Relaxed structures: amorphous Al59Zr26Hf10Y5 oxynitride with 46% N

A learned potential made each cell by melting and quenching, and DFT then relaxed it at 0 K.

A cell of the glass, with its volume free (Al24Hf4N26O30Y2Zr11), relaxed in r2SCAN+rVV10:
97
Lattice="10.564 0 0 0 10.564 0 0 0 10.564" pbc="T T T"
O 9.826 6.557 0.134
N 3.471 9.242 0.141
Al 3.349 7.313 0.216
N 0.933 3.72 0.566
O 9.519 0.957 0.758
Al 10.054 4.978 0.852
O 3.842 1.551 1.006
N 6.273 2.408 0.977
O 6.737 5.813 1.003
N 0.677 9.062 1.057
O 3.853 4.527 1.16
O 8.269 9.259 1.265
Al 4.306 10.415 1.441
Zr 7.443 0.811 1.458
Hf 7.516 4.05 1.679
Al 2.345 8.893 1.804
Al 4.581 3.02 1.896
Y 1.764 1.669 2.128
N 3.147 7.191 2.072
Zr 5.012 5.937 2.203
O 5.878 10.114 2.184
N 9.228 5.042 2.592
Zr 9.883 9.533 2.573
N 3.125 10.155 2.803
N 5.836 4.133 2.912
O 8.26 2.575 3.279
N 3.332 2.854 3.437
O 7.038 7.377 3.367
Al 6.678 9.155 3.424
O 0.588 2.885 3.49
Al 8.766 6.621 3.486
O 0.581 0.275 3.569
N 10.023 7.924 3.74
N 8.09 10.346 3.74
Al 9.633 3.666 3.762
Al 2.813 6.566 3.846
N 4.501 5.985 4.216
O 1.636 5.408 4.366
Al 3.592 9.405 4.381
Al 7.676 1.435 4.568
Zr 5.044 3.367 4.671
O 2.374 8.069 4.73
O 5.384 9.073 4.733
Zr 1.977 3.53 4.826
N 5.921 1.59 5.032
O 8.367 5.983 5.107
Al 1.275 0.336 5.22
Zr 6.247 6.225 5.231
Al 0.594 7.919 5.186
Al 9.106 10.013 5.403
O 3.009 0.028 5.569
O 9.9 3.874 5.586
O 0.261 9.597 5.825
N 8.804 1.197 6.047
O 1.043 1.837 6.126
O 6.054 4.456 6.138
Al 9.599 5.489 6.298
Al 6.339 8.84 6.319
N 3.6 2.995 6.422
N 8.103 9.093 6.543
Zr 4.651 0.935 6.564
N 0.274 6.817 6.629
Al 9.961 2.483 6.791
O 5.796 7.259 6.796
O 3.319 5.802 7.291
N 5.82 10.087 7.449
Zr 4.624 4.456 7.725
Hf 7.667 0.574 7.758
O 8.78 5.407 7.838
Zr 1.961 7.113 7.924
O 6.051 2.08 7.973
Zr 2.282 2.251 8.135
Y 9.165 7.821 8.075
O 3.28 8.655 8.101
O 0.436 3.234 8.153
O 8.669 2.46 8.292
N 3.651 0.719 8.588
Al 8.066 4.127 8.817
O 6.396 4.786 8.979
N 0.694 8.667 8.999
Hf 5.128 8.989 9.076
N 3.516 3.491 9.25
Al 2.377 9.949 9.18
O 8.885 10.054 9.155
N 7.079 7.895 9.266
N 1.11 0.878 9.547
Zr 5.115 1.814 9.74
Al 6.46 6.322 9.893
Hf 10.274 2.508 9.984
N 2.03 6.339 9.973
O 4.819 6.918 10.017
Al 10.501 10.129 10.093
N 6.32 0.008 10.151
Al 7.653 9.253 10.229
N 8.751 3.912 10.534
Al 2.497 4.528 10.505
Al 0.636 7.54 10.489

A cell of the glass, with its volume free (Al25Hf5N27O32Y2Zr11), relaxed in r2SCAN+rVV10:
102
Lattice="10.6824 0 0 0 10.6824 0 0 0 10.6824" pbc="T T T"
N 6.848 9.564 0.02
O 5.529 1.63 0.238
O 4.358 7.028 0.234
N 9.716 0.991 0.253
Al 2.686 7.452 0.301
Al 2.658 3.003 0.444
Al 9.939 2.802 0.451
N 0.932 3.716 0.563
Zr 8.188 7.842 0.615
O 7.717 3.051 0.714
Al 4.864 5.362 0.67
Al 3.408 10.341 0.74
N 8.926 5.879 1.143
O 2.327 8.98 1.085
O 1.352 6.667 1.151
N 2.925 1.377 1.297
N 9.785 9.183 1.32
N 3.579 4.288 1.517
Al 4.762 1.407 1.777
Al 6.445 9.807 1.861
N 7.48 0.68 2.116
N 6.086 5.279 2.144
N 4.705 10.247 2.129
O 9.646 2.697 2.222
O 6.743 8.111 2.222
Hf 0.686 8.495 2.3
Zr 9.611 0.539 2.433
Y 1.638 4.431 2.724
O 5.527 2.545 2.802
Zr 7.581 2.779 2.855
Al 4.813 4.133 2.898
O 1.012 10.432 2.914
Al 2.212 1.079 2.961
Al 8.967 5.572 2.998
O 10.664 5.658 3.302
Al 6.373 6.727 3.255
O 1.425 2.494 3.599
O 8.147 6.891 3.913
O 8.645 9.921 3.905
Al 4.436 10.141 3.958
N 8.275 4.319 4.248
N 3.488 0.989 4.335
O 8.925 1.623 4.25
N 0.313 8.081 4.331
O 2.502 5.639 4.516
O 4.293 3.789 4.618
O 6.053 9.862 4.702
Al 7.497 0.45 4.84
O 3.641 8.815 4.847
N 5.524 6.413 4.943
Al 9.441 3.116 5.054
Hf 0.675 6.162 5.182
Zr 9.016 8.561 5.186
Al 4.741 2.105 5.263
N 6.531 1.932 5.393
Al 4.01 5.341 5.442
O 0.318 3.894 5.512
Zr 1.884 2.104 5.605
Zr 1.698 9.252 5.598
N 0.847 0.51 5.747
Hf 7.55 5.721 5.776
Zr 5.429 8.313 6.093
O 7.429 7.793 6.28
O 8.21 10.569 6.389
N 9.639 6.073 6.617
N 1.613 7.348 6.675
O 8.999 2.714 6.801
O 10.278 9.074 6.763
N 3.814 1.895 6.943
Al 7.11 2.761 6.966
N 6.69 4.555 7.14
N 3.586 4.983 7.336
O 2.849 9.823 7.278
Y 10.148 0.561 7.434
O 1.269 2.851 7.675
Zr 10.344 4.22 7.733
N 5.683 9.738 7.705
Al 7.186 0.058 7.831
Al 4.19 0.222 7.865
Al 3.02 3.25 7.925
O 5.09 7.12 7.898
Zr 10.49 7.441 7.946
Al 2.449 6.354 7.962
Al 5.346 5.333 8.126
N 6.673 1.77 8.542
N 0.863 5.639 8.73
Al 2.306 9.433 8.894
O 8.597 10.475 8.953
O 0.682 10.037 9.104
O 2.388 7.681 9.248
Zr 5.502 8.527 9.497
Al 5.343 2.705 9.571
O 3.49 2.863 9.559
N 9.38 4.12 9.602
O 9.666 7.98 9.728
N 3.837 10.085 9.667
N 5.595 4.546 9.816
O 7.036 6.865 9.941
Al 9.964 9.925 10.205
Hf 7.626 4.845 10.471
Zr 7.553 0.966 10.56
Hf 0.097 5.451 10.642

A cell of the glass, with its volume free (Al24Hf4N26O30Y2Zr11), relaxed in r2SCAN+rVV10:
97
Lattice="10.5248 0 0 0 10.5248 0 0 0 10.5248" pbc="T T T"
O 1.391 5.344 0.152
O 0.45 2.667 0.327
N 4.373 5.473 0.364
N 4.661 8.609 0.418
O 2.695 0.339 0.47
O 9.054 0.081 0.711
Zr 0.635 0.386 0.723
O 7.543 8.043 0.651
Al 1.07 7.236 0.775
Al 6.752 1.321 1.085
N 5.038 2.224 1.097
Zr 8.993 3.226 1.071
Al 1.285 3.976 1.294
Al 4.119 7.018 1.272
Al 4.583 4.02 1.527
N 9.928 6.801 1.548
N 0.701 9.064 1.607
O 7.983 4.879 1.681
O 2.872 3.523 1.853
O 2.488 7.049 1.918
Zr 9.048 8.676 1.864
Al 5.246 9.196 2.102
Hf 3.294 1.424 2.203
O 6.614 10.279 2.236
N 7.796 2.145 2.424
O 0.06 4.088 2.588
O 5.022 7.525 2.788
N 1.262 1.317 2.865
O 3.94 10.106 2.889
N 5.423 4.614 3.233
Hf 9.278 5.733 3.174
Y 2.303 8.694 3.29
Al 7 3.468 3.478
N 7.815 7.237 3.485
O 9.264 9.943 3.471
Al 6.105 6.378 3.696
Al 0.146 0.339 3.908
Hf 7.6 0.5 3.855
O 3.868 2.348 4.007
Al 4.022 4.148 4.415
O 8.232 4.355 4.42
Zr 1.193 2.989 4.722
N 2.344 4.62 4.781
O 10.504 6.255 4.766
N 6.759 2.136 4.867
O 1.103 9.83 4.937
O 9.779 1.352 5.097
Al 7.539 7.886 5.192
Al 5.037 2.052 5.313
N 7.024 9.654 5.332
Al 1.575 6.043 5.547
N 5.988 6.684 5.638
N 2.639 7.554 5.578
O 10.326 3.909 5.947
Zr 8.433 2.821 6.084
O 4.564 3.586 6.097
O 4.514 0.661 6.163
Al 9.609 5.588 6.267
Al 1.65 8.873 6.261
N 1.751 1.945 6.544
N 8.527 7.081 6.528
Zr 4.401 7.366 6.771
Zr 6.294 10.373 7.044
Zr 0.29 0.629 7.092
Al 3.157 0.965 7.21
Al 7.126 6.05 7.154
O 0.195 8.672 7.236
N 7.992 4.433 7.284
O 0.721 5.923 7.262
O 2.337 9.949 7.479
O 7.073 1.697 7.586
Al 4.071 4.041 7.734
N 9.554 1.988 7.822
Al 9.033 8.205 7.857
N 4.124 5.871 8.079
N 4.939 8.958 8.059
N 7.833 9.501 8.295
Al 0.775 7.331 8.444
Al 7.284 3.257 8.613
Y 0.406 3.698 8.555
O 2.572 3.99 8.714
O 3.908 1.105 8.775
N 5.481 3.585 8.909
N 6.795 6.559 8.989
O 0.238 0.204 9.203
Zr 8.57 0.702 9.28
N 9.757 7.369 9.313
Al 5.429 5.41 9.393
Zr 3.336 9.446 9.531
Al 2.841 5.638 9.598
N 2.198 7.575 9.567
Hf 6.384 8.6 9.633
Al 5.114 1.92 9.767
O 9.273 4.461 9.843
O 6.236 0.328 10.05
N 7.712 2.366 10.207
Zr 8.555 6.243 10.423

A cell of the glass, with its volume free (Al25Hf4N26O31Y3Zr10), relaxed in r2SCAN+rVV10:
99
Lattice="10.5085 0 0 0 10.5085 0 0 0 10.5085" pbc="T T T"
N 2.789 8.59 0.055
N 5.274 10.387 0.166
N 6.451 7.979 0.395
N 1.56 3.442 0.452
Al 1.027 9.574 0.551
Al 5.713 6.367 0.698
O 5.197 3.656 0.795
Y 8.639 7.26 0.84
Zr 9.441 1.299 0.907
Zr 5.786 1.687 1.03
O 0.185 5.791 1.148
N 7.204 5.394 1.191
Hf 2.017 6.917 1.2
Zr 2.36 1.691 1.566
Zr 4.698 8.861 1.618
N 4.169 6.765 1.707
N 0.577 0.496 1.84
N 7.683 0.931 1.921
O 9.355 2.994 1.91
N 0.835 8.347 2.037
N 3.178 10.167 2.377
Y 0.486 4.232 2.616
O 4.551 1.89 2.799
Al 6.688 4.845 2.849
N 8.444 8.303 2.934
O 2.094 5.723 3.007
Al 1.417 9.939 3.205
Al 8.482 2.351 3.347
O 1.869 2.737 3.277
O 6.927 3.166 3.323
Al 3.827 5.916 3.277
O 4.952 4.638 3.51
Al 10.179 7.993 3.454
N 5.665 9.055 3.505
Zr 7.512 10.201 3.549
Zr 4.255 0.152 4.099
Al 5.243 2.934 4.193
N 7.411 5.875 4.194
O 10.375 6.255 4.174
Al 7.113 7.722 4.302
O 9.507 3.592 4.484
O 2.243 0.57 4.611
N 9.039 0.99 4.557
O 3.334 6.825 4.725
N 0.523 9.133 4.663
Al 9.029 5.289 4.844
N 6.071 1.09 4.942
Al 1.598 6.162 4.859
Al 2.03 2.521 5.03
O 3.784 2.476 5.43
O 1.8 4.431 5.447
N 7.857 9.077 5.495
Al 9.527 9.883 5.497
Al 9.661 2.241 5.773
O 5.986 3.823 5.827
O 3.926 9.293 5.836
Al 6.695 5.44 5.893
Al 4.288 7.513 6.03
N 6.13 7.208 6.236
Al 6.661 2.272 6.264
N 0.851 1.898 6.441
Zr 1.723 10.101 6.395
O 8.399 5.026 6.458
O 1.032 6.661 6.582
Y 5.887 10.064 6.723
O 8.275 2.322 6.974
Al 7.691 8.095 7.037
Al 3.99 2.239 7.201
O 3.596 6.402 7.249
N 10.279 9.751 7.234
Hf 1.987 4.996 7.429
O 9.031 7.136 7.435
O 5.615 1.665 7.57
O 3.025 0.8 7.679
O 2.178 8.778 7.956
Al 9.17 5.394 8.067
N 3.057 3.415 8.21
Zr 0.358 7.865 8.18
N 0.224 4.164 8.337
N 7.533 9.512 8.344
O 4.839 8.961 8.517
Zr 1.063 2.159 8.556
Al 9.226 10.216 8.683
Al 8.267 2.671 8.759
O 7.956 4.435 8.962
Zr 3.864 7.095 9.093
N 9.561 1.468 9.279
O 9.964 6.354 9.442
Hf 3.478 10.32 9.498
N 5.134 5.531 9.626
N 2.222 5.87 9.652
Al 6.296 9.241 9.652
O 1.606 0.523 9.992
O 10.07 9.154 9.973
O 7.049 2.488 10.059
Hf 3.536 3.984 10.124
Al 0.592 4.972 10.072
Al 6.634 4.308 10.241
O 3.747 1.826 10.489

A cell of the glass, with its volume free (Al26Hf4N27O32YZr12), relaxed in r2SCAN+rVV10:
102
Lattice="10.7125 0 0 0 10.7125 0 0 0 10.7125" pbc="T T T"
Al 5.365 6.019 0.001
Al 4.748 8.918 0.039
O 6.343 7.832 0.133
O 8.968 8.8 0.347
N 4.451 4.176 0.413
N 1.872 1.666 0.455
Zr 0.283 8.125 0.587
N 1.082 4.556 0.7
O 5.984 10.517 0.762
O 9.637 0.71 0.878
Zr 10.65 2.714 0.932
O 3.335 9.615 0.928
O 9.755 6.433 1.03
N 6.805 5.322 1.069
Al 2.712 0.488 1.586
Hf 7.873 7.017 1.551
O 6.376 2.462 1.75
N 1.486 7.445 2.111
Al 6.368 0.676 2.21
Al 1.542 5.58 2.194
Zr 4.589 3.523 2.351
Al 2.927 8.551 2.379
Al 9.471 0.751 2.625
O 3.755 1.624 2.625
O 3.156 4.993 2.78
N 10.081 2.497 2.85
N 4.528 7.773 2.903
O 7.567 8.708 2.86
Y 7.87 3.765 3.099
O 7.838 0.819 3.197
O 8.001 5.983 3.205
N 2.334 10.165 3.184
O 10.083 9.955 3.393
Al 5.903 8.738 3.566
O 0.677 5.115 3.658
N 5.514 10.564 3.723
N 5.579 4.523 3.921
Al 3.758 0.346 3.953
Zr 4.248 6.11 4.075
Al 8.69 9.186 4.225
Al 0.927 10.068 4.36
Zr 0.179 3.199 4.696
O 9.201 4.433 4.752
O 9.27 7.62 4.843
Al 7.946 6.446 4.863
O 6.584 7.666 4.887
Zr 0.442 6.692 4.951
O 7.029 2.74 5.08
O 2.504 6.743 5.084
N 0.59 1.013 5.155
Zr 6.628 0.83 5.256
O 3.504 0.687 5.619
O 0.883 8.739 5.559
Al 6.164 4.213 5.68
N 8.182 10.274 5.738
N 1.982 3.297 5.79
O 4.577 8.781 6.148
Al 2.149 1.542 6.302
N 7.483 5.463 6.371
N 4.714 6.156 6.395
Al 3.359 7.43 6.439
Al 9.158 4.528 6.533
Al 5.871 7.559 6.469
N 0.095 5.623 6.64
Zr 10.02 0.644 6.656
N 9.705 2.692 6.738
O 5.679 0.727 7.044
O 5.217 3.555 7.045
Hf 1.503 4.343 7.4
Al 7.922 9.491 7.432
Zr 3.768 10.134 7.545
N 1.47 10.689 7.476
O 9.635 9.238 7.584
O 7.027 7.954 7.733
Al 4.702 5.063 7.88
Al 4.972 2.092 7.979
N 2.767 8.112 7.969
Zr 0.794 8.777 7.966
Al 7.547 5.897 8.22
N 3.167 1.838 8.296
O 8.912 4.595 8.369
N 3.009 5.127 8.64
Al 9.612 2.893 8.689
O 9.923 1.112 8.915
N 0.718 3.291 9.028
N 6.056 5.284 9.109
Hf 1.389 1.172 9.206
N 4.795 9.884 9.195
N 7.756 10.136 9.175
Al 2.67 6.85 9.32
O 6.056 1.996 9.416
O 8.523 6.792 9.439
Al 6.194 0.227 9.742
N 0.818 7.022 9.664
Al 7.698 8.358 9.767
O 0.47 9.825 9.932
Hf 10.132 5.422 10.026
Al 9.393 10.468 10.115
Zr 2.657 3.704 10.293
O 3.973 7.189 10.499
N 8.981 3.458 10.584
Zr 6.824 3.689 10.567

A cell of the glass, with its volume free (Al24Hf4N26O30Y2Zr11), relaxed in r2SCAN+rVV10:
97
Lattice="10.5428 0 0 0 10.5428 0 0 0 10.5428" pbc="T T T"
O 7.463 9.634 0.017
Zr 10.056 3.182 0.12
O 1.415 2.118 0.242
N 8.968 1.511 0.299
O 8.581 4.674 0.444
Y 0.991 10.482 0.648
Al 3.762 8.339 0.808
O 3.298 10.169 0.798
Al 6.838 4.687 0.868
Hf 2.142 5.733 0.868
O 9.146 7.516 1.094
N 1.672 7.93 1.128
Al 9.706 5.802 1.208
N 3.574 4.21 1.409
N 0.712 4.304 1.562
O 3.865 6.797 1.638
O 6.744 3.183 1.682
Al 6.801 9.709 1.713
O 9.793 10.045 1.915
O 5.157 8.996 2.007
Al 8.866 1.027 2.131
Zr 2.244 2.825 2.065
N 6.416 5.877 2.293
Al 9.278 8.516 2.621
N 7.104 0.662 2.697
O 1.78 0.804 2.662
O 4.211 1.902 2.712
Zr 3.639 0.009 2.792
O 9.668 2.322 2.993
Al 6.021 7.588 2.954
Al 10.347 3.91 3.106
N 9.399 5.431 3.138
Al 1.684 7.653 3.068
N 7.51 8.637 3.099
Hf 4.31 5.492 3.201
Zr 6.124 2.407 3.278
O 2.238 5.995 3.548
Al 7.636 5.548 3.674
O 2.794 8.848 3.72
N 0.011 7.887 3.872
O 1.268 3.354 3.987
O 7.121 4.034 4.411
N 5.108 6.97 4.443
Al 7.489 10.212 4.371
Al 9.967 6.315 4.716
N 9.245 10.53 4.672
N 4.234 4.036 4.751
O 3.704 0.389 4.887
Y 0.295 1.467 4.985
O 8.202 6.509 5.175
Al 10.244 9.158 5.154
N 6.476 1.51 5.299
Al 2.909 9.442 5.385
Zr 2.027 4.579 5.581
O 1.246 9.891 5.752
Zr 4.172 2.094 5.948
Al 5.242 7.981 5.97
O 9.371 2.684 6.11
N 6.7 9.272 6.085
Zr 7.444 3.175 6.162
Al 4.901 5.157 6.194
N 0.265 5.544 6.201
N 2.243 2.673 6.538
O 9.783 8.478 6.742
N 3.668 8.582 6.73
O 3.286 5.555 6.845
Zr 7.885 7.695 6.807
Al 6.498 0.452 6.853
O 5.523 3.604 7.092
N 5.799 6.541 7.181
O 0.116 0.867 7.602
N 4.875 1.001 7.597
O 8.072 4.651 7.658
Al 9.4 2.026 7.783
Zr 0.912 9.541 7.833
N 7.639 1.465 8.065
Zr 9.984 5.336 8.147
Hf 3.635 7.172 8.226
Hf 1.827 2.169 8.507
Al 6.815 5.645 8.543
O 1.676 7.768 8.582
Al 5.489 2.52 8.717
N 10.468 3.314 8.654
N 8.143 7.044 8.8
N 2.183 0.165 8.939
O 3.699 2.88 9.223
Zr 4.215 10.4 9.282
N 4.446 8.41 9.646
O 10.215 9.047 9.641
O 3.146 5.634 9.661
N 5.965 4.486 9.75
Al 7.525 0.887 9.895
O 5.776 1.22 10.07
N 0.261 5.918 10.103
Al 0.73 7.65 10.083
Al 8.58 8.287 10.095
Al 4.197 4.304 10.191
